Relaxed point defects in MgSiAl6P8 (Pm)

Each is one defect in a periodic cell, named by the atoms that it adds and removes. Nearby atoms may have rearranged, and its site needn't be the most stable one. Unless it was free, the lattice is the bulk crystal's, which may come from another functional.

P in place of one Al atom (Al23Mg4P33Si4, charge +2), loosely relaxed in r2SCAN:
64
Lattice="-6.3454 7.8133 6.6685 6.3454 7.8133 -6.6685 -6.3354 7.8133 -6.6811" pbc="T T T"
P -0.836 15.624 -12.032
Al -0.01 13.658 -11.152
P -0.777 13.521 -8.93
Al -3.171 13.675 -8.949
Al -3.17 17.573 -8.947
Si -0.018 11.729 -7.852
P -4.083 11.742 -7.828
P 2.275 11.746 -7.836
P -3.79 15.623 -7.818
P -4.082 19.507 -7.828
Mg -0.034 15.624 -7.722
P -7.119 11.713 -5.691
P -0.778 11.747 -5.706
P -7.12 19.533 -5.69
P -3.116 7.808 -5.573
Al 3.174 7.81 -5.586
Al -3.174 11.724 -5.642
Al 3.129 11.733 -5.581
Al -3.13 15.624 -5.562
Al -3.173 19.525 -5.642
P -0.921 7.813 -5.373
P -7.123 15.623 -5.359
P -0.806 15.624 -5.34
P 2.341 5.858 -4.507
P -3.909 5.967 -4.535
P -3.905 9.651 -4.537
Al -6.352 9.775 -4.484
P 2.344 9.764 -4.506
Al -6.324 13.632 -4.455
P -3.953 13.625 -4.476
Al -6.323 17.614 -4.456
P -3.952 17.624 -4.475
Al -0.031 5.766 -4.442
Al -0.028 9.857 -4.443
Al 0.023 13.653 -4.438
P -7.123 9.912 -2.263
P -0.789 5.724 -2.223
Al -3.149 5.895 -2.206
Al -3.15 9.728 -2.205
P -0.79 9.901 -2.225
P -7.12 13.515 -2.227
P -0.782 13.514 -2.226
Al -9.482 13.609 -2.204
Al -3.166 13.647 -2.242
Al -9.483 17.64 -2.203
Al -3.166 17.6 -2.241
P -7.121 17.731 -2.228
Si -0.046 3.907 -1.16
Si -6.364 11.703 -1.183
P -4.071 11.69 -1.166
Si -0.044 11.714 -1.158
P -3.829 15.623 -1.159
P -3.856 7.811 -1.105
Mg -6.327 15.624 -1.112
Mg 0.042 7.813 -1.041
P -10.16 15.623 -0.999
Mg -0.068 15.623 -1.039
P -7.122 11.689 0.963
Al -3.115 7.81 1.133
Al -3.218 11.701 1.088
P -3.949 5.871 2.245
P -3.948 9.75 2.246
Al -6.321 9.782 2.23
P -7.128 9.918 4.442

Mg in place of one P atom (Al24Mg5P31Si4, charge +1), loosely relaxed in r2SCAN:
64
Lattice="-6.3454 7.8133 6.6685 6.3454 7.8133 -6.6685 -6.3354 7.8133 -6.6811" pbc="T T T"
P -0.775 15.612 -11.991
Al 0.032 13.632 -11.077
Al -3.184 13.554 -9.034
P -0.804 13.516 -8.856
Al -3.188 17.568 -8.949
P -3.836 15.542 -7.932
P -4.09 11.693 -7.808
Si -0.049 11.694 -7.827
P 2.251 11.714 -7.797
P -4.069 19.504 -7.81
Mg -0.108 15.621 -7.617
P -0.802 11.652 -5.682
Al -3.323 15.573 -5.673
Al 3.251 7.727 -5.592
P -7.109 11.683 -5.639
Al -3.217 11.66 -5.57
Al 3.159 11.656 -5.576
P -7.083 19.511 -5.64
Al -3.219 19.53 -5.58
Al -3.113 7.853 -5.45
P -7.151 15.616 -5.375
P -0.769 7.771 -5.344
P -1.027 15.542 -4.982
P 2.402 5.683 -4.659
P -3.953 5.85 -4.452
Al 0.019 5.755 -4.459
P 2.392 9.696 -4.517
Al 0.098 13.494 -4.458
P -3.984 17.553 -4.507
Al 0.03 9.75 -4.434
Al -6.437 13.639 -4.391
P -4.019 13.586 -4.421
Al -6.344 17.589 -4.44
Al -6.312 9.772 -4.349
P -3.928 9.824 -4.259
Al -2.389 14.678 -3.037
Al -9.528 17.587 -2.255
Al -3.22 17.619 -2.26
P -0.803 5.678 -2.221
Al -3.188 5.865 -2.216
P -7.191 9.897 -2.162
P -0.74 9.876 -2.199
P -0.588 13.491 -2.216
P -7.315 13.55 -2.227
Al -9.641 13.702 -2.21
P -7.141 17.714 -2.231
Al -3.085 9.872 -1.931
Mg -4.114 12.774 -1.706
P -3.762 15.491 -1.25
Si -6.447 11.775 -1.175
Si -0.054 3.895 -1.113
P -3.91 7.821 -1.07
Mg -0.004 7.759 -1.056
Si 0.001 11.645 -1.087
Mg -6.384 15.593 -1.088
P -10.147 15.688 -1.055
Al -3.121 11.493 0.819
P -7.191 11.689 0.993
Al -3.15 7.762 1.132
P -3.933 5.797 2.186
P -3.993 9.725 2.174
Al -6.365 9.839 2.27
P -7.171 9.9 4.489
Mg -6.275 7.836 5.688

Mg in place of one P atom (Al24Mg5P31Si4, charge +3), relaxed in r2SCAN:
64
Lattice="-6.3454 7.8133 6.6685 6.3454 7.8133 -6.6685 -6.3354 7.8133 -6.6811" pbc="T T T"
P -0.778 15.627 -12.026
Al 0.057 13.653 -11.157
Al -3.167 13.593 -8.956
Al -3.169 17.659 -8.956
P -0.663 13.556 -8.893
P -4.046 11.694 -7.813
Si 0.004 11.71 -7.809
P 2.298 11.715 -7.793
P -3.829 15.625 -7.815
Mg -1.415 15.627 -7.77
P -4.045 19.559 -7.814
P -7.078 11.712 -5.693
P -0.752 11.711 -5.679
P -7.077 19.54 -5.693
Al -3.061 7.812 -5.599
Al 3.236 7.813 -5.571
Al -3.158 11.714 -5.594
Al -3.126 15.626 -5.483
P -0.751 7.813 -5.363
P -7.066 15.625 -5.355
P -0.665 15.626 -5.433
Al 0.05 5.835 -4.461
P -3.923 5.876 -4.503
P 2.42 5.851 -4.489
P -3.923 9.749 -4.504
Al -6.287 9.786 -4.488
Al 0.051 9.79 -4.46
P 2.42 9.775 -4.49
Al -6.269 13.607 -4.451
P -3.9 13.648 -4.467
Al -6.27 17.644 -4.452
P -3.901 17.604 -4.467
Al 0.041 13.608 -4.445
Al -3.091 5.702 -2.328
Al -3.093 9.924 -2.328
P -0.75 5.713 -2.223
P -7.01 9.883 -2.225
P -0.752 9.913 -2.223
P -7.098 13.495 -2.249
P -0.757 13.537 -2.232
Al -9.47 13.666 -2.237
Al -3.129 13.676 -2.231
Al -9.47 17.588 -2.237
Al -3.129 17.577 -2.231
P -7.098 17.757 -2.249
Si -0.007 3.885 -1.157
Si -0.006 11.74 -1.158
P -10.121 15.627 -1.16
Mg -0.025 7.813 -1.06
Si -6.34 11.728 -1.142
P -4.047 11.724 -1.123
Mg -6.331 15.626 -1.08
P -3.819 15.626 -1.134
Mg -5.041 7.808 -1.034
P -7.097 11.727 0.988
Al -3.143 3.891 1.08
Al -9.502 11.725 1.074
Al -3.142 11.735 1.082
Al -3.012 7.813 1.386
P -3.932 5.824 2.186
Al -6.304 9.831 2.222
P -3.932 9.802 2.186
P -7.103 9.901 4.436
Mg -6.296 7.813 5.626

Mg in place of one P atom (Al24Mg5P31Si4, charge +5), loosely relaxed in r2SCAN:
64
Lattice="-6.3454 7.8133 6.6685 6.3454 7.8133 -6.6685 -6.3354 7.8133 -6.6811" pbc="T T T"
P -0.73 15.542 -12.056
Al 0.105 13.552 -11.193
P -0.911 10.587 -9.042
P -0.911 12.846 -9.041
Al -3.227 13.625 -8.953
Al -3.09 17.597 -8.904
P -4.197 11.718 -7.932
P -3.737 15.613 -7.857
P -4.017 19.532 -7.851
P 2.358 11.718 -7.772
Si 0.107 11.717 -7.264
P -6.986 11.718 -5.771
P -7.111 19.532 -5.78
Al -4.44 11.718 -5.658
Al -3.125 7.793 -5.603
Al 3.275 7.776 -5.589
Al -3.126 15.644 -5.604
Al -3.168 19.531 -5.619
P -0.791 7.793 -5.438
P -0.792 15.644 -5.437
P -7.075 15.707 -5.389
P -3.911 5.844 -4.504
Al 0.049 5.79 -4.515
P 2.415 5.85 -4.516
Al -6.314 9.712 -4.467
P -3.871 9.781 -4.491
P 2.553 9.759 -4.481
Al -6.313 13.724 -4.467
P -3.871 13.656 -4.491
P -3.911 17.592 -4.503
Al -6.24 17.697 -4.526
Al 0.296 9.433 -4.325
Al 0.296 14.005 -4.321
Mg -1.904 11.716 -4.105
Al -3.163 5.833 -2.275
P -0.81 5.753 -2.312
P -7.076 9.922 -2.273
P -0.817 9.985 -2.342
P -0.818 13.449 -2.341
P -7.076 13.516 -2.273
Al -9.573 17.624 -2.285
Al -3.162 17.603 -2.275
Al -3.252 9.72 -2.182
Al -9.435 13.654 -2.237
Al -3.253 13.716 -2.183
Si -0.113 3.905 -1.341
Si -6.323 11.719 -1.19
P -4.043 11.718 -1.159
Si 0.054 11.718 -1.199
P -10.082 15.636 -1.188
Mg -6.309 7.846 -1.089
P -3.834 7.755 -1.14
Mg 0.066 7.786 -1.097
Mg -6.311 15.596 -1.092
P -3.834 15.681 -1.141
P -7.11 11.718 0.925
Al -3.121 3.904 1.074
Al -3.07 7.847 1.081
Al -3.187 11.719 1.063
P -3.792 5.864 2.187
Al -6.296 9.833 2.154
P -3.93 9.774 2.152
P -7.155 9.868 4.358
Mg -6.279 7.836 5.573

Mg in place of one P atom (Al24Mg5P31Si4, charge -1), loosely relaxed in r2SCAN:
64
Lattice="-6.3454 7.8133 6.6685 6.3454 7.8133 -6.6685 -6.3354 7.8133 -6.6811" pbc="T T T"
P -0.812 15.631 -12.031
Al -0.02 13.611 -11.172
Al -3.196 13.602 -9.046
P -0.804 13.521 -8.942
Al -3.245 17.529 -8.896
Si -0.058 11.72 -7.869
P -4.081 11.72 -7.816
P 2.247 11.72 -7.813
P -3.812 15.511 -7.798
Mg -0.024 15.643 -7.758
P -4.024 19.533 -7.818
P -7.162 19.533 -5.788
P -7.106 11.72 -5.685
P -0.797 11.72 -5.704
Al -3.22 11.719 -5.557
Al 3.148 11.72 -5.583
Al -3.227 19.533 -5.585
Al 3.172 7.826 -5.53
Al -3.147 7.872 -5.509
Al -3.147 15.568 -5.509
P -0.818 7.814 -5.362
P -7.157 15.622 -5.363
P -0.818 15.626 -5.362
P 2.4 5.746 -4.659
Al 0.047 5.817 -4.486
P -3.986 5.865 -4.5
Al 0.023 9.793 -4.485
P 2.376 9.788 -4.465
Al 0.023 13.647 -4.485
Al -6.366 17.642 -4.504
P -3.986 17.576 -4.501
Al -6.352 9.783 -4.401
Al -6.352 13.657 -4.401
P -3.936 9.837 -4.257
P -3.936 13.602 -4.257
Mg -4.393 11.72 -2.417
Al -9.541 17.651 -2.377
P -0.786 5.702 -2.259
Al -3.168 5.793 -2.27
Al -3.168 17.647 -2.27
P -7.149 17.732 -2.274
P -7.257 9.902 -2.224
P -0.626 9.872 -2.237
P -7.257 13.538 -2.224
P -0.626 13.567 -2.237
Al -9.591 13.724 -2.227
Al -2.915 9.659 -1.769
Al -2.915 13.781 -1.769
Si -0.039 3.907 -1.17
Si 0.056 11.72 -1.173
P -3.845 7.664 -1.103
Si -6.519 11.72 -1.123
Mg -6.37 15.61 -1.09
P -10.157 15.742 -1.13
P -3.844 15.775 -1.103
Mg 0.035 7.754 -1.035
Al -3.225 11.72 0.226
P -7.203 11.72 1.022
Al -3.173 7.8 1.138
P -3.945 9.881 2.01
P -3.97 5.839 2.204
Al -6.298 9.809 2.183
P -7.131 9.924 4.41
Mg -6.311 7.873 5.633

Mg in place of one P atom (Al24Mg5P31Si4, charge -3), loosely relaxed in r2SCAN:
64
Lattice="-6.3454 7.8133 6.6685 6.3454 7.8133 -6.6685 -6.3354 7.8133 -6.6811" pbc="T T T"
P -0.81 15.638 -11.979
Al -0.025 13.577 -11.181
Al -3.211 13.642 -9.04
P -0.809 13.527 -8.933
Al -3.157 17.579 -8.892
Si -0.054 11.72 -7.872
P -4.062 11.72 -7.822
P 2.255 11.72 -7.817
P -3.816 15.591 -7.834
P -4.022 19.533 -7.799
P -7.09 11.72 -5.655
P -0.768 11.72 -5.692
Al -3.117 7.811 -5.593
Al -3.186 11.72 -5.584
Al 3.161 11.72 -5.591
Al -3.117 15.629 -5.593
Al 3.169 7.794 -5.501
Al -3.257 19.533 -5.535
P -0.794 7.806 -5.362
P -0.793 15.634 -5.361
P -7.156 15.615 -5.311
P 2.392 5.753 -4.606
P -3.987 5.882 -4.471
P 2.4 9.8 -4.459
P -3.987 17.558 -4.471
Al -6.371 17.676 -4.513
Al 0.057 5.827 -4.424
P -3.89 9.747 -4.386
Al -6.31 9.797 -4.358
Al 0.032 9.789 -4.445
Al -6.31 13.643 -4.358
P -3.89 13.693 -4.385
Al 0.032 13.65 -4.444
Mg -4.618 11.72 -2.828
Al -9.557 17.611 -2.372
P -7.154 17.726 -2.264
P -0.78 5.724 -2.198
Al -3.16 5.82 -2.248
P -0.68 9.902 -2.217
P -0.68 13.538 -2.217
Al -9.503 13.674 -2.223
Al -3.16 17.62 -2.248
P -7.149 9.958 -2.143
P -7.149 13.482 -2.143
Al -3.039 9.765 -1.924
Al -3.039 13.675 -1.924
P -10.161 15.662 -1.166
Si -0.025 3.907 -1.14
P -3.798 7.713 -1.098
Mg -6.321 7.822 -1.081
Si 0.031 11.72 -1.106
Mg -6.321 15.617 -1.081
P -3.798 15.726 -1.098
Mg 0.016 7.804 -0.997
Si -6.303 11.72 -0.945
Al -3.699 11.72 -0.165
P -0.886 11.72 0.925
P -7.25 11.72 1.146
Al -3.176 7.832 1.168
P -3.953 9.873 2.063
P -3.945 5.826 2.209
Al -6.288 9.799 2.244
P -7.125 9.903 4.47
Mg -6.33 7.822 5.671

Mg in place of one P atom (Al24Mg5P31Si4, charge +2, atomic moments summing to 0.3 μB), relaxed in r2SCAN:
64
Lattice="-6.3454 7.8133 6.6685 6.3454 7.8133 -6.6685 -6.3354 7.8133 -6.6811" pbc="T T T"
P -0.777 15.626 -12.016
Al 0.075 13.649 -11.156
Al -3.154 13.581 -8.95
Al -3.155 17.67 -8.952
P -0.671 13.529 -8.9
P 2.293 11.634 -7.792
P -4.05 11.684 -7.811
Si 0.012 11.685 -7.812
P -3.79 15.626 -7.817
Mg -1.352 15.626 -7.788
P -4.049 19.569 -7.815
P -7.082 11.704 -5.697
P -0.755 11.707 -5.683
P -7.083 19.547 -5.698
Al -3.078 7.812 -5.555
Al 3.234 7.813 -5.565
Al -3.164 11.699 -5.581
Al 3.189 11.693 -5.594
Al -3.112 15.626 -5.492
P -0.755 7.812 -5.366
P -7.07 15.627 -5.389
P -0.665 15.626 -5.439
P -3.912 5.861 -4.462
P 2.409 5.855 -4.475
Al -6.271 9.789 -4.487
P -3.911 9.761 -4.455
P 2.409 9.773 -4.477
Al -6.28 13.614 -4.466
Al 0.052 13.61 -4.46
P -3.907 13.651 -4.477
Al -6.279 17.638 -4.466
P -3.906 17.601 -4.478
Al 0.034 5.835 -4.442
Al 0.034 9.791 -4.442
P -7.106 13.513 -2.258
P -7.106 17.739 -2.258
Al -3.164 5.737 -2.204
P -0.778 5.708 -2.214
P -7.018 9.91 -2.231
Al -3.163 9.884 -2.195
P -0.777 9.917 -2.214
P -0.751 13.539 -2.246
Al -9.479 13.678 -2.243
Al -3.127 13.69 -2.24
Al -9.479 17.576 -2.24
Al -3.128 17.561 -2.24
Si -0.012 3.89 -1.166
Si -0.011 11.735 -1.166
Mg -4.902 7.806 -1.141
Mg 0.002 7.812 -1.091
Si -6.334 11.753 -1.143
P -4.053 11.803 -1.122
P -10.128 15.627 -1.134
Mg -6.312 15.626 -1.077
P -3.797 15.626 -1.139
P -7.1 11.731 0.986
Al -9.509 11.738 1.082
Al -3.157 11.748 1.077
Al -3.027 7.818 1.277
P -3.922 5.835 2.172
Al -6.294 9.829 2.209
P -3.922 9.796 2.177
P -7.097 9.9 4.423
Mg -6.303 7.813 5.627

Mg in place of one P atom (Al24Mg5P31Si4, charge +4, atomic moments summing to 0.4 μB), relaxed in r2SCAN:
64
Lattice="-6.3454 7.8133 6.6685 6.3454 7.8133 -6.6685 -6.3354 7.8133 -6.6811" pbc="T T T"
P -0.755 15.569 -12.041
Al 0.106 13.568 -11.218
P -0.89 12.842 -9.096
Al -3.203 13.622 -8.972
Al -3.117 17.608 -8.925
P -4.174 11.718 -7.934
P -3.709 15.605 -7.865
P -4.045 19.532 -7.852
P 2.423 11.718 -7.831
Mg -0.006 15.632 -7.746
Si 0.173 11.715 -7.33
P -6.969 11.718 -5.767
P -7.105 19.531 -5.773
Al -4.404 11.718 -5.651
Al -3.088 7.812 -5.614
Al 3.244 7.805 -5.591
Al -3.088 15.625 -5.613
Al -3.167 19.532 -5.631
P -0.765 7.866 -5.403
P -0.765 15.57 -5.403
P -7.1 15.68 -5.374
Al -6.24 17.681 -4.551
Al 0.054 5.832 -4.513
P -3.901 5.86 -4.529
P 2.419 5.854 -4.53
P -3.88 9.776 -4.472
P 2.503 9.785 -4.494
P -3.88 13.661 -4.472
P -3.901 17.578 -4.528
Al -6.311 9.721 -4.441
Al 0.19 9.69 -4.378
Al -6.311 13.715 -4.441
Al 0.19 13.747 -4.376
Mg -1.908 11.719 -4.023
P -7.235 18.404 -2.429
Al -3.137 5.843 -2.301
P -0.785 5.765 -2.305
P -7.096 9.923 -2.253
P -7.096 13.515 -2.252
Al -9.462 13.642 -2.256
Al -9.549 17.627 -2.304
Al -3.136 17.593 -2.301
Al -3.237 9.711 -2.158
P -0.812 9.922 -2.246
P -0.812 13.516 -2.245
Al -3.237 13.726 -2.158
Si -0.096 3.905 -1.342
Si -6.336 11.719 -1.173
P -4.054 11.718 -1.16
Si 0.012 11.719 -1.186
P -10.055 15.645 -1.197
P -3.864 7.74 -1.15
Mg 0.099 7.78 -1.065
Mg -6.352 15.621 -1.079
P -3.864 15.696 -1.149
P -7.103 11.718 0.949
Al -3.115 3.905 1.051
Al -3.101 7.818 1.077
Al -3.181 11.718 1.057
P -3.927 9.769 2.138
P -3.842 5.838 2.175
Al -6.291 9.791 2.155
P -7.13 9.858 4.364
Mg -6.247 7.843 5.605

Mg in place of one P atom (Al24Mg5P31Si4, charge -2, atomic moments summing to 0.3 μB), loosely relaxed in r2SCAN:
64
Lattice="-6.3454 7.8133 6.6685 6.3454 7.8133 -6.6685 -6.3354 7.8133 -6.6811" pbc="T T T"
P -0.804 15.663 -11.976
Al -0.044 13.593 -11.19
Al -3.2 13.606 -9.072
P -0.806 13.517 -8.943
Al -3.169 17.565 -8.886
Si -0.052 11.72 -7.869
P -4.071 11.72 -7.828
P 2.257 11.72 -7.827
P -3.803 15.544 -7.846
P -4.029 19.533 -7.806
P -7.096 11.72 -5.672
P -0.772 11.72 -5.693
Al -3.124 7.844 -5.57
Al -3.195 11.72 -5.574
Al 3.158 11.72 -5.597
Al -3.124 15.596 -5.57
Al -3.268 19.533 -5.559
Al 3.181 7.815 -5.529
P -0.796 7.813 -5.364
P -0.796 15.626 -5.364
P -7.15 15.59 -5.308
P 2.379 5.736 -4.676
P -4.001 5.877 -4.503
Al 0.038 9.792 -4.458
P 2.405 9.794 -4.455
Al 0.038 13.648 -4.458
P -4.001 17.563 -4.503
Al -6.389 17.66 -4.522
Al 0.04 5.835 -4.43
Al -6.314 9.825 -4.351
Al -6.314 13.614 -4.351
P -3.902 9.787 -4.335
P -3.902 13.652 -4.335
Mg -4.584 11.72 -2.662
Al -9.546 17.647 -2.403
Al -3.167 5.81 -2.273
Al -3.167 17.629 -2.273
P -7.152 17.736 -2.274
P -0.783 5.725 -2.207
P -0.658 9.88 -2.226
P -0.658 13.56 -2.226
Al -9.515 13.688 -2.217
P -7.158 9.953 -2.137
P -7.158 13.486 -2.137
Al -2.99 9.719 -1.872
Al -2.991 13.721 -1.872
Si -0.032 3.907 -1.155
Si 0.031 11.72 -1.151
P -10.148 15.709 -1.178
P -3.816 7.689 -1.108
Mg -6.339 7.814 -1.089
Mg -6.339 15.626 -1.089
P -3.816 15.751 -1.108
Mg 0.032 7.787 -0.993
Si -6.377 11.72 -0.902
Al -3.555 11.72 -0.003
P -0.9 11.72 0.886
Al -3.164 7.812 1.14
P -7.262 11.72 1.162
P -3.966 9.891 1.993
P -3.941 5.833 2.213
Al -6.305 9.791 2.238
P -7.129 9.901 4.462
Mg -6.313 7.839 5.675

Si in place of one Mg atom (Al24Mg3P32Si5, charge +1, atomic moments summing to 0.4 μB), relaxed in r2SCAN:
64
Lattice="-6.3454 7.8133 6.6685 6.3454 7.8133 -6.6685 -6.3354 7.8133 -6.6811" pbc="T T T"
P -0.805 15.626 -12.006
Al 0.034 13.665 -11.088
Al -3.144 13.664 -8.895
Al -3.142 17.588 -8.895
P -0.709 13.574 -8.78
P -4.074 11.718 -7.827
Si -0.016 11.658 -7.816
P 2.267 11.688 -7.797
P -3.818 15.626 -7.837
Si -0.02 15.625 -7.799
P -4.075 19.533 -7.829
P -7.115 11.687 -5.678
P -0.789 11.687 -5.685
P -7.116 19.564 -5.674
Al -3.115 7.813 -5.56
Al -3.21 11.719 -5.599
Al 3.15 11.705 -5.578
Al -3.133 15.626 -5.619
P -0.722 15.627 -5.596
Al -3.211 19.533 -5.6
Al 3.196 7.813 -5.542
P -7.176 15.626 -5.407
P -0.787 7.811 -5.343
P -3.951 5.852 -4.478
P -3.953 9.773 -4.477
Al -6.322 13.65 -4.484
Al 0.032 13.613 -4.513
P -3.934 13.682 -4.496
Al -6.322 17.601 -4.484
P -3.934 17.57 -4.496
Al 0.011 5.833 -4.413
P 2.397 5.848 -4.443
Al -6.313 9.774 -4.42
Al 0.01 9.79 -4.414
P 2.396 9.779 -4.442
P -7.139 13.542 -2.267
P -0.793 13.55 -2.279
P -7.139 17.71 -2.267
P -0.846 5.712 -2.197
Al -3.241 5.814 -2.233
Al -3.24 9.812 -2.234
P -0.844 9.915 -2.197
Al -9.515 13.671 -2.242
Al -3.178 13.681 -2.245
Al -9.516 17.581 -2.242
Al -3.179 17.57 -2.244
P -7.052 9.863 -2.11
Si -0.05 3.883 -1.172
Si -0.051 11.743 -1.169
P -4.041 7.814 -1.125
Mg 0.017 7.813 -1.071
Si -6.362 11.781 -1.148
P -4.079 11.751 -1.13
P -10.164 15.626 -1.131
Mg -6.348 15.626 -1.062
P -3.829 15.625 -1.124
P -7.136 11.752 0.984
Al -3.176 7.812 1.133
Al -3.197 11.734 1.089
P -3.955 5.841 2.191
Al -6.313 9.827 2.157
P -3.954 9.784 2.191
P -7.139 9.887 4.391
Mg -6.342 7.812 5.63

Al in place of one Mg atom (Al61Mg9P80Si10, charge +1), relaxed in r2SCAN:
160
Lattice="0 15.6265 0 12.6759 7.8133 6.6873 6.3504 7.8133 -13.3432" pbc="T T T"
Al 6.364 9.783 -11.118
P 8.73 9.776 -11.144
Al 6.362 13.626 -11.113
P 8.728 13.662 -11.138
Al 6.361 17.626 -11.114
P 8.728 17.592 -11.138
Al 6.364 21.469 -11.119
P 8.73 21.476 -11.144
Al 9.494 9.794 -8.908
P 5.543 13.452 -8.899
P 11.888 13.516 -8.886
Al 9.509 13.67 -8.904
Al 9.508 17.582 -8.903
P 11.887 17.737 -8.885
P 5.543 17.801 -8.899
P 11.872 21.355 -8.884
Al 9.494 21.457 -8.909
P 11.872 25.525 -8.883
P 5.582 9.813 -8.84
P 5.582 21.441 -8.84
Si 6.323 11.682 -7.796
P 8.615 11.721 -7.792
Si 12.636 11.711 -7.819
P 8.839 15.625 -7.799
P 15.194 15.626 -7.791
P 8.614 19.531 -7.792
Si 12.635 19.542 -7.819
P 14.94 19.538 -7.794
Si 6.322 19.57 -7.795
P 8.765 23.439 -7.791
P 15.225 23.439 -7.789
P 14.941 27.342 -7.794
Al 6.382 7.813 -7.723
Mg 6.318 15.626 -7.747
Mg 12.683 15.626 -7.717
Mg 12.726 23.44 -7.72
P 5.553 11.722 -5.663
P 11.899 11.721 -5.665
P 5.553 19.533 -5.663
P 11.899 19.534 -5.665
P 18.232 27.357 -5.651
Al 3.132 3.907 -5.578
Al 3.192 7.813 -5.579
Al 3.132 11.72 -5.578
Al 9.488 11.724 -5.565
Al 3.204 15.627 -5.555
Al 9.548 15.627 -5.554
Al 9.489 19.529 -5.565
Al 15.812 19.54 -5.57
P 18.232 19.524 -5.65
Al 15.812 27.34 -5.57
P 5.578 7.814 -5.484
Al 15.878 15.626 -5.548
Al 9.525 23.44 -5.524
Al 15.887 23.44 -5.536
P 5.537 15.627 -5.361
P 11.857 23.44 -5.369
P 11.883 15.627 -5.341
P 18.214 15.626 -5.34
P 18.216 23.44 -5.297
Al 6.36 5.817 -4.452
P 2.398 5.859 -4.47
P 2.399 9.767 -4.47
Al 6.36 9.81 -4.452
P 8.726 9.781 -4.455
P 2.385 13.663 -4.471
P 8.729 13.666 -4.464
P 15.077 13.661 -4.453
P 2.384 17.59 -4.47
P 8.729 17.588 -4.465
P 15.077 17.591 -4.453
P 8.726 21.472 -4.455
P 15.055 21.481 -4.459
P 15.054 25.399 -4.46
Al 6.36 13.65 -4.438
Al 12.698 13.641 -4.43
Al 6.359 17.603 -4.437
Al 12.698 17.612 -4.429
Al 12.682 21.457 -4.436
Al 12.681 25.422 -4.435
P 5.542 5.736 -2.233
Al 3.157 5.855 -2.224
Al 3.156 9.771 -2.223
Al 9.514 9.775 -2.213
P 5.541 9.891 -2.232
P 11.895 9.913 -2.206
P 5.547 13.517 -2.222
P 11.888 13.523 -2.211
Al 3.164 13.659 -2.233
Al 9.505 13.662 -2.224
Al 15.832 13.677 -2.212
Al 3.163 17.594 -2.232
Al 9.504 17.591 -2.224
Al 15.831 17.574 -2.212
P 5.545 17.737 -2.221
P 11.887 17.731 -2.211
P 11.897 21.342 -2.206
Al 9.516 21.477 -2.213
Al 15.837 21.465 -2.224
Al 15.837 25.414 -2.224
Si 6.303 11.707 -1.167
Si 6.303 19.546 -1.167
P 2.261 3.908 -1.134
P 2.503 7.812 -1.118
P 8.856 7.812 -1.119
P 2.261 11.718 -1.134
P 8.605 11.717 -1.133
Si 12.64 11.723 -1.143
P 14.948 11.727 -1.12
P 2.514 15.626 -1.133
P 8.858 15.626 -1.12
P 15.159 15.625 -1.119
P 8.604 19.536 -1.133
Si 12.641 19.529 -1.143
P 14.949 19.524 -1.121
P 15.216 23.439 -1.124
Mg 6.347 7.813 -1.02
Mg 6.344 15.626 -1.047
Mg 12.64 15.626 -1.022
Mg 12.697 23.44 -1.028
P 5.548 3.915 0.988
P 5.548 11.713 0.988
P 11.89 11.722 1.01
P 11.891 19.531 1.01
Al 3.135 3.914 1.087
Al 3.199 7.813 1.125
Al 9.542 7.813 1.129
Al 3.135 11.712 1.087
Al 9.469 11.721 1.1
Al 3.203 15.626 1.11
Al 9.533 15.627 1.133
Al 9.469 19.532 1.099
P 5.529 7.814 1.345
P 5.53 15.627 1.327
P 11.875 23.44 1.341
P 11.867 15.627 1.361
Al 6.35 5.823 2.236
Al 6.35 9.804 2.237
P 8.721 9.776 2.21
Al 12.686 9.802 2.246
Al 6.342 13.637 2.23
P 8.714 13.662 2.214
Al 6.342 17.616 2.231
P 8.714 17.591 2.214
P 8.721 21.477 2.21
Al 12.686 21.45 2.244
Al 12.692 13.638 2.252
Al 12.692 17.615 2.252
Al 9.504 13.658 4.448
Al 9.504 17.595 4.449
Al 9.491 21.473 4.45
Al 9.49 9.779 4.451
P 11.872 9.914 4.466
P 11.887 13.522 4.479
P 11.886 17.732 4.479
P 11.873 21.34 4.464
Si 12.635 11.709 5.533
Si 12.635 19.544 5.532
Mg 12.677 23.44 5.626
Mg 12.666 15.626 5.662
